Relaxed surfaces of Tb2CBr2 (R-3m)

Miller indices refer to the conventional cell with roughly a = 3.8 Å, c = 29.2 Å. A slab's termination, or an adsorbate's site, needn't be the most stable one. Unless it was free, the lattice is the bulk crystal's, which may come from another functional.

A (0001) slab (4 Br, 2 C and 4 Tb atoms), relaxed in r2SCAN+D4:
10
Lattice="3.7689 0 0 -1.8844 3.2639 0 0 0 31.7349" pbc="T T F"
Br 0 0 7.685
Tb 1.884 1.088 9.613
C 0 2.176 10.955
Tb 0 0 12.296
Br 1.884 1.088 14.223
Br 0 2.176 17.512
Tb 0 0 19.439
C 1.884 1.088 20.78
Tb 0 2.176 22.121
Br 0 0 24.05
